Relaxed crystal structures

AgPb2Ni2V3O12 (I41/acd), relaxed in r2SCAN+U:
{"group": "I4_1/acd", "origin": 2, "cell": {"a": 12.765, "c": 12.551}, "sites": [["Ag", "8b", 0, 0.25, 0.125], ["Pb", "16e", 0.1209, 0, 0.25], ["Ni", "16c", 0, 0, 0], ["V", "8a", 0, 0.25, 0.375], ["V", "16e", 0.3731, 0, 0.25], ["O", "32g", -0.0441, 0.0442, 0.1523], ["O", "32g", 0.1528, -0.0393, 0.0451], ["O", "32g", 0.0457, 0.1506, -0.0439]]}

Ag2BiNi2V3O12 (I41/acd), relaxed in r2SCAN+U:
{"group": "I4_1/acd", "origin": 2, "cell": {"a": 12.419, "c": 12.597}, "sites": [["Bi", "8b", 0, 0.25, 0.125], ["Ag", "16e", 0.1314, 0, 0.25], ["Ni", "16c", 0, 0, 0], ["V", "8a", 0, 0.25, 0.375], ["V", "16e", 0.3804, 0, 0.25], ["O", "32g", -0.0367, 0.0546, 0.1504], ["O", "32g", 0.1507, -0.0508, 0.0488], ["O", "32g", 0.047, 0.1546, -0.0369]]}

Ag2BiNi2(AsO4)3 (I41/acd), relaxed in r2SCAN+U:
{"group": "I4_1/acd", "origin": 2, "cell": {"a": 12.439, "c": 12.576}, "sites": [["Bi", "8b", 0, 0.25, 0.125], ["Ag", "16e", 0.1334, 0, 0.25], ["Ni", "16c", 0, 0, 0], ["As", "8a", 0, 0.25, 0.375], ["As", "16e", 0.3793, 0, 0.25], ["O", "32g", -0.0358, 0.0528, 0.1546], ["O", "32g", 0.1523, -0.0497, 0.0494], ["O", "32g", 0.0453, 0.1557, -0.0377]]}

Na2BiNi2V3O12 (I41/acd), relaxed in r2SCAN+U:
{"group": "I4_1/acd", "origin": 2, "cell": {"a": 12.316, "c": 12.568}, "sites": [["Bi", "8b", 0, 0.25, 0.125], ["Na", "16e", 0.1313, 0, 0.25], ["Ni", "16c", 0, 0, 0], ["V", "8a", 0, 0.25, 0.375], ["V", "16e", 0.3789, 0, 0.25], ["O", "32g", -0.0344, 0.0538, 0.1526], ["O", "32g", 0.1525, -0.0458, 0.0483], ["O", "32g", 0.0491, 0.1546, -0.0373]]}

K2BiNi2V3O12 (I41/acd), relaxed in r2SCAN+U:
{"group": "I4_1/acd", "origin": 2, "cell": {"a": 12.709, "c": 12.615}, "sites": [["Bi", "8b", 0, 0.25, 0.125], ["K", "16e", 0.1352, 0, 0.25], ["Ni", "16c", 0, 0, 0], ["V", "8a", 0, 0.25, 0.375], ["V", "16e", 0.3841, 0, 0.25], ["O", "32g", -0.0349, 0.0531, 0.15], ["O", "32g", 0.1518, -0.0561, 0.0437], ["O", "32g", 0.0416, 0.1548, -0.037]]}

NaAg3Bi2Ni4V6O24 (C2/c), relaxed in r2SCAN+U:
{"group": "I2/a", "cell": {"a": 12.398, "b": 12.39, "c": 12.591, "beta": 90}, "sites": [["Na", "4e", 0.25, 0.118, 0], ["Ag", "4e", 0.25, 0.6185, 0], ["Ag", "8f", 0.1313, -0.0001, 0.2519], ["Bi", "8f", -0.0007, 0.2497, 0.1248], ["Ni", "4a", 0, 0, 0], ["Ni", "4b", 0, 0.5, 0], ["Ni", "4c", 0.25, 0.75, 0.25], ["Ni", "4d", 0.25, 0.25, 0.25], ["V", "8f", 0.0003, 0.2505, 0.3752], ["V", "8f", 0.3802, 0.0002, 0.25], ["V", "4e", 0.25, 0.8712, 0], ["V", "4e", 0.25, 0.3687, 0], ["O", "8f", -0.0361, 0.0542, 0.1509], ["O", "8f", -0.0378, -0.0555, 0.35], ["O", "8f", 0.195, 0.7122, 0.4003], ["O", "8f", 0.1971, 0.2828, 0.0973], ["O", "8f", 0.1529, -0.046, 0.0472], ["O", "8f", 0.1503, 0.0513, 0.4508], ["O", "8f", 0.3011, 0.9003, 0.2992], ["O", "8f", 0.3001, 0.099, 0.2008], ["O", "8f", 0.0476, 0.1543, -0.0364], ["O", "8f", 0.0474, -0.1549, 0.537], ["O", "8f", 0.0956, 0.7981, 0.2121], ["O", "8f", 0.0953, 0.2033, 0.2868]]}

NaAg3Bi2Ni4V6O24 (P-1), relaxed in r2SCAN+U:
{"group": "P-1", "cell": {"a": 8.981, "b": 8.955, "c": 6.84, "alpha": 105.38, "beta": 105.23, "gamma": 93.35}, "sites": [["Na", "1e", 0.5, 0.5, 0], ["Ag", "1h", 0.5, 0.5, 0.5], ["Ag", "2i", 0.0183, 0.9826, 0.2498], ["Bi", "2i", 0.7345, 0.266, 0.2516], ["Ni", "2i", 0.6173, 0.9448, 0.3692], ["Ni", "2i", 0.9452, 0.6184, 0.8702], ["V", "2i", 0.284, 0.7166, 0.2476], ["V", "2i", 0.3352, 0.1297, 0.1307], ["V", "2i", 0.1279, 0.3342, 0.6316], ["O", "2i", 0.7453, 0.1589, 0.5248], ["O", "2i", 0.159, 0.7467, 0.021], ["O", "2i", 0.4649, 0.7448, 0.2249], ["O", "2i", 0.7439, 0.4677, 0.7372], ["O", "2i", 0.6607, 0.0007, 0.1085], ["O", "2i", -0.0001, 0.6611, 0.6086], ["O", "2i", 0.7078, 0.5406, 0.3135], ["O", "2i", 0.5418, 0.7054, 0.8242], ["O", "2i", 0.4067, 0.0534, 0.3372], ["O", "2i", 0.0476, 0.4037, 0.8348], ["O", "2i", 0.8277, 0.8522, 0.3916], ["O", "2i", 0.8513, 0.8279, 0.8925]]}

NaAg3Bi2Ni4V6O24 (I212121), relaxed in r2SCAN+U:
{"group": "I2_12_12_1", "cell": {"a": 12.397, "b": 12.388, "c": 12.593}, "sites": [["Na", "4b", 0.25, 0.1179, 0], ["Ag", "4b", 0.25, 0.6186, 0], ["Ag", "4a", 0.131, 0, 0.25], ["Ag", "4a", 0.6315, 0, 0.25], ["Bi", "4c", 0, 0.25, 0.1245], ["Bi", "4c", 0, 0.25, 0.6251], ["Ni", "8d", 0.0005, 0.0006, -0.0004], ["Ni", "8d", 0.2503, 0.2491, 0.2494], ["V", "4c", 0, 0.25, 0.375], ["V", "4c", 0, 0.25, 0.8754], ["V", "4a", 0.3801, 0, 0.25], ["V", "4a", 0.8802, 0, 0.25], ["V", "4b", 0.25, 0.8711, 0], ["V", "4b", 0.25, 0.3688, 0], ["O", "8d", -0.0372, 0.0549, 0.1501], ["O", "8d", 0.0366, -0.0548, -0.1507], ["O", "8d", 0.1968, 0.7172, 0.4027], ["O", "8d", 0.8046, 0.2876, 0.5997], ["O", "8d", 0.153, -0.046, 0.0475], ["O", "8d", -0.1503, 0.0514, -0.0489], ["O", "8d", 0.3005, 0.9012, 0.3], ["O", "8d", 0.6994, 0.0999, 0.7017], ["O", "8d", 0.0486, 0.155, -0.0366], ["O", "8d", -0.0463, -0.1541, 0.0368], ["O", "8d", 0.0957, 0.7975, 0.2127], ["O", "8d", 0.9048, 0.2026, 0.7873]]}
